Relaxed structures from a DFT study of atomic Cl adsorbed on hydroxylated monoclinic ZrO2(001), with 7.5 bridging OH per nm²

They can include metastable forms and reference structures, such as a clean host or a free molecule. Learned potentials proposed many of the starting structures, and made any amorphous part.

A slab (ClH16O72Zr32, net moment 1 μB), relaxed in r2SCAN+rVV10 with the first 36 atoms held:
121
Lattice="10.2553 0 0 0 10.4642 0 0 0 29" pbc="T T F"
H 3.344 1.965 5.001
H 8.471 1.965 5.001
H 3.344 7.197 5
H 8.47 7.197 5.002
O 3.894 1.322 5.456
O 9.021 1.323 5.457
O 3.893 6.554 5.456
O 9.021 6.554 5.457
H 0.603 0.282 5.557
H 5.73 0.278 5.562
H 0.602 5.511 5.561
H 5.73 5.51 5.561
O 4.349 3.903 5.783
O 9.478 3.904 5.783
O 4.349 9.136 5.783
O 9.477 9.136 5.783
O 1.222 0.825 6.076
O 6.349 0.824 6.078
O 1.222 6.057 6.077
O 6.349 6.056 6.077
Zr 3.026 5.014 6.702
Zr 8.153 5.014 6.702
Zr 3.026 10.246 6.702
Zr 8.154 10.246 6.702
Zr 5.121 2.435 6.93
Zr 10.249 2.435 6.93
Zr 5.122 7.667 6.93
Zr 10.249 7.667 6.93
O 1.74 3.493 7.247
O 6.868 3.492 7.246
O 1.74 8.725 7.247
O 6.868 8.724 7.247
O 3.649 1.244 8.036
O 8.777 1.244 8.037
O 3.649 6.476 8.036
O 8.777 6.476 8.037
O 4.067 3.925 8.341
O 9.199 3.925 8.338
O 4.069 9.155 8.335
O 9.196 9.156 8.337
O 0.862 1.637 8.841
O 5.99 1.64 8.842
O 0.864 6.868 8.844
O 5.986 6.872 8.846
Zr 2.492 2.804 9.242
Zr 7.625 2.801 9.24
Zr 2.498 8.032 9.241
Zr 7.625 8.03 9.238
Zr 4.761 0.222 9.67
Zr 9.882 0.225 9.673
Zr 4.757 5.455 9.679
Zr 9.893 5.453 9.679
O 1.314 4.282 10.007
O 6.442 4.288 9.986
O 1.306 9.509 9.993
O 6.441 9.513 9.988
O 3.185 1.336 10.624
O 8.315 1.337 10.626
O 3.182 6.569 10.645
O 8.318 6.568 10.631
O 3.658 3.881 10.929
O 8.791 3.88 10.921
O 3.658 9.109 10.91
O 8.784 9.108 10.922
O 0.408 0.938 11.552
O 5.526 0.921 11.556
O 0.408 6.165 11.571
O 5.528 6.156 11.567
Zr 2.102 4.997 11.9
Zr 7.219 4.985 11.877
Zr 2.099 10.242 11.855
Zr 7.212 10.219 11.874
Zr 4.351 2.423 12.312
Zr 9.48 2.423 12.311
Zr 9.455 7.643 12.307
Zr 4.345 7.651 12.318
O 6.023 3.526 12.658
O 0.895 3.551 12.693
O 0.852 8.811 12.693
O 5.992 8.793 12.686
O 2.768 1.31 13.218
O 7.901 1.284 13.213
O 7.888 6.518 13.225
O 2.753 6.538 13.277
O 3.249 3.998 13.527
O 8.348 3.97 13.498
O 3.197 9.24 13.47
O 8.329 9.196 13.508
O 5.081 1.739 14.309
O 10.203 1.755 14.31
O 5.066 7.005 14.296
O 10.212 6.977 14.317
Zr 1.728 2.757 14.605
Zr 6.854 2.76 14.594
Zr 6.841 8.013 14.631
Zr 1.669 8.083 14.562
Zr 3.806 0.208 14.857
Zr 8.927 0.215 14.854
Zr 8.921 5.437 14.865
Zr 3.851 5.459 14.908
O 5.699 4.438 15.3
O 0.474 4.38 15.438
O 0.511 9.689 15.42
O 5.637 9.659 15.433
O 2.393 1.223 15.767
O 7.604 1.316 15.785
O 2.245 6.456 15.79
O 7.625 6.574 15.793
H 1.149 10.325 15.819
H 6.228 4.931 15.95
H 1.102 4.997 15.865
H 6.253 10.222 15.937
O 3.001 3.808 15.997
O 2.978 9.023 15.999
O 8.061 3.885 16.084
O 8.088 9.135 16.087
H 8.6 3.248 16.56
H 3.493 8.423 16.558
H 8.599 8.487 16.579
H 3.033 3.643 16.94
Cl 4.151 6.415 17.34

A slab (ClH16O72Zr32, net moment 1 μB), relaxed in r2SCAN+rVV10 with the first 36 atoms held:
121
Lattice="10.2553 0 0 0 10.4642 0 0 0 29" pbc="T T F"
H 3.344 1.965 5.001
H 8.471 1.965 5.001
H 3.344 7.197 5
H 8.47 7.197 5.002
O 3.894 1.322 5.456
O 9.021 1.323 5.457
O 3.893 6.554 5.456
O 9.021 6.554 5.457
H 0.603 0.282 5.557
H 5.73 0.278 5.562
H 0.602 5.511 5.561
H 5.73 5.51 5.561
O 4.349 3.903 5.783
O 9.478 3.904 5.783
O 4.349 9.136 5.783
O 9.477 9.136 5.783
O 1.222 0.825 6.076
O 6.349 0.824 6.078
O 1.222 6.057 6.077
O 6.349 6.056 6.077
Zr 3.026 5.014 6.702
Zr 8.153 5.014 6.702
Zr 3.026 10.246 6.702
Zr 8.154 10.246 6.702
Zr 5.121 2.435 6.93
Zr 10.249 2.435 6.93
Zr 5.122 7.667 6.93
Zr 10.249 7.667 6.93
O 1.74 3.493 7.247
O 6.868 3.492 7.246
O 1.74 8.725 7.247
O 6.868 8.724 7.247
O 3.649 1.244 8.036
O 8.777 1.244 8.037
O 3.649 6.476 8.036
O 8.777 6.476 8.037
O 4.067 3.925 8.341
O 9.199 3.925 8.339
O 4.069 9.155 8.335
O 9.195 9.156 8.338
O 0.862 1.637 8.84
O 5.991 1.638 8.841
O 0.864 6.867 8.844
O 5.988 6.869 8.843
Zr 2.492 2.804 9.242
Zr 7.625 2.8 9.24
Zr 2.498 8.032 9.241
Zr 7.623 8.03 9.238
Zr 4.761 0.223 9.67
Zr 9.881 0.226 9.673
Zr 4.758 5.455 9.678
Zr 9.893 5.454 9.679
O 1.313 4.281 10.008
O 6.44 4.284 9.989
O 1.305 9.508 9.994
O 6.439 9.511 9.991
O 3.186 1.337 10.624
O 8.314 1.337 10.626
O 3.182 6.568 10.647
O 8.319 6.569 10.629
O 3.658 3.882 10.93
O 8.79 3.88 10.922
O 3.657 9.108 10.911
O 8.782 9.11 10.923
O 0.41 0.94 11.55
O 5.527 0.927 11.557
O 0.408 6.168 11.572
O 5.533 6.162 11.559
Zr 2.101 4.998 11.901
Zr 7.22 4.987 11.875
Zr 2.099 10.241 11.854
Zr 7.21 10.219 11.877
Zr 4.352 2.427 12.313
Zr 9.481 2.422 12.312
Zr 4.344 7.645 12.319
Zr 9.457 7.647 12.307
O 6.017 3.542 12.671
O 0.89 3.554 12.694
O 0.849 8.819 12.697
O 5.985 8.795 12.691
O 2.77 1.306 13.216
O 7.901 1.286 13.215
O 7.891 6.52 13.223
O 2.749 6.538 13.28
O 3.243 3.999 13.527
O 8.348 3.972 13.502
O 3.198 9.233 13.47
O 8.326 9.198 13.509
O 5.087 1.741 14.308
O 10.21 1.749 14.312
O 5.075 6.977 14.287
O 10.207 6.991 14.317
Zr 1.731 2.764 14.606
Zr 6.857 2.764 14.598
Zr 6.84 8.007 14.63
Zr 1.673 8.082 14.564
Zr 3.815 0.207 14.848
Zr 8.927 0.215 14.855
Zr 8.926 5.443 14.862
Zr 3.838 5.457 14.925
O 0.481 4.388 15.421
O 5.654 4.392 15.362
O 0.511 9.69 15.429
O 5.638 9.655 15.43
O 2.452 1.266 15.777
O 7.607 1.32 15.787
O 2.264 6.479 15.8
O 7.625 6.57 15.789
H 6.252 10.206 15.948
H 1.144 10.293 15.871
H 1.088 4.936 15.953
H 6.197 4.883 16.001
O 2.97 9.048 16.003
O 2.933 3.85 16.057
O 8.059 3.896 16.086
O 8.086 9.133 16.086
H 8.594 3.257 16.563
H 3.481 8.447 16.567
H 8.592 8.488 16.585
H 3.364 3.308 16.721
Cl 4.175 6.485 17.332

A slab (ClH16O72Zr32, net moment 1 μB), relaxed in r2SCAN+rVV10 with the first 36 atoms held:
121
Lattice="10.2553 0 0 0 10.4642 0 0 0 29" pbc="T T F"
H 3.344 1.965 5.001
H 8.471 1.965 5.001
H 3.344 7.197 5
H 8.47 7.197 5.002
O 3.894 1.322 5.456
O 9.021 1.323 5.457
O 3.893 6.554 5.456
O 9.021 6.554 5.457
H 0.603 0.282 5.557
H 5.73 0.278 5.562
H 0.602 5.511 5.561
H 5.73 5.51 5.561
O 4.349 3.903 5.783
O 9.478 3.904 5.783
O 4.349 9.136 5.783
O 9.477 9.136 5.783
O 1.222 0.825 6.076
O 6.349 0.824 6.078
O 1.222 6.057 6.077
O 6.349 6.056 6.077
Zr 3.026 5.014 6.702
Zr 8.153 5.014 6.702
Zr 3.026 10.246 6.702
Zr 8.154 10.246 6.702
Zr 5.121 2.435 6.93
Zr 10.249 2.435 6.93
Zr 5.122 7.667 6.93
Zr 10.249 7.667 6.93
O 1.74 3.493 7.247
O 6.868 3.492 7.246
O 1.74 8.725 7.247
O 6.868 8.724 7.247
O 3.649 1.244 8.036
O 8.777 1.244 8.037
O 3.649 6.476 8.036
O 8.777 6.476 8.037
O 4.069 3.923 8.335
O 9.195 3.924 8.338
O 4.067 9.157 8.342
O 9.199 9.157 8.339
O 0.865 1.634 8.843
O 5.988 1.637 8.843
O 0.862 6.869 8.84
O 5.991 6.869 8.84
Zr 2.498 2.8 9.241
Zr 7.623 2.797 9.238
Zr 2.492 8.036 9.242
Zr 7.625 8.032 9.24
Zr 4.758 0.223 9.679
Zr 9.893 0.222 9.679
Zr 4.761 5.455 9.67
Zr 9.881 5.458 9.673
O 1.305 4.275 9.994
O 6.438 4.278 9.991
O 1.313 9.513 10.008
O 6.439 9.515 9.99
O 3.182 1.336 10.647
O 8.319 1.337 10.63
O 3.186 6.569 10.624
O 8.314 6.569 10.627
O 3.657 3.876 10.91
O 8.782 3.878 10.923
O 3.658 9.114 10.931
O 8.79 9.112 10.923
O 0.41 6.173 11.549
O 0.409 0.936 11.572
O 5.534 0.93 11.558
O 5.528 6.16 11.555
Zr 2.1 5.008 11.854
Zr 7.21 4.986 11.877
Zr 2.101 10.229 11.902
Zr 7.22 10.218 11.876
Zr 4.343 2.412 12.32
Zr 9.457 2.414 12.307
Zr 4.352 7.659 12.313
Zr 9.481 7.653 12.313
O 0.848 3.587 12.697
O 5.984 3.564 12.693
O 0.89 8.786 12.694
O 6.015 8.775 12.673
O 7.89 1.287 13.223
O 2.77 6.538 13.217
O 7.901 6.517 13.216
O 2.749 1.305 13.281
O 3.197 4.001 13.47
O 8.325 3.965 13.51
O 3.242 9.231 13.529
O 8.347 9.203 13.503
O 5.076 1.742 14.286
O 10.209 1.756 14.316
O 5.088 6.97 14.307
O 10.211 6.979 14.31
Zr 6.84 2.775 14.63
Zr 1.671 2.852 14.564
Zr 1.73 7.994 14.606
Zr 6.856 7.997 14.599
Zr 3.815 5.438 14.848
Zr 3.837 0.226 14.927
Zr 8.926 0.21 14.863
Zr 8.926 5.448 14.856
O 5.636 4.418 15.432
O 0.509 4.457 15.431
O 0.479 9.615 15.422
O 5.652 9.623 15.363
O 2.259 1.247 15.802
O 7.627 1.34 15.79
O 2.451 6.496 15.778
O 7.609 6.555 15.788
H 1.142 5.063 15.87
O 2.97 3.812 16.002
H 6.248 4.963 15.959
H 6.194 10.11 16.007
H 1.086 10.157 15.959
O 8.083 3.903 16.088
O 2.93 9.081 16.058
O 8.057 9.13 16.088
H 3.482 3.211 16.563
H 8.592 3.259 16.586
H 8.596 8.491 16.561
H 3.351 8.548 16.734
Cl 4.178 1.251 17.331
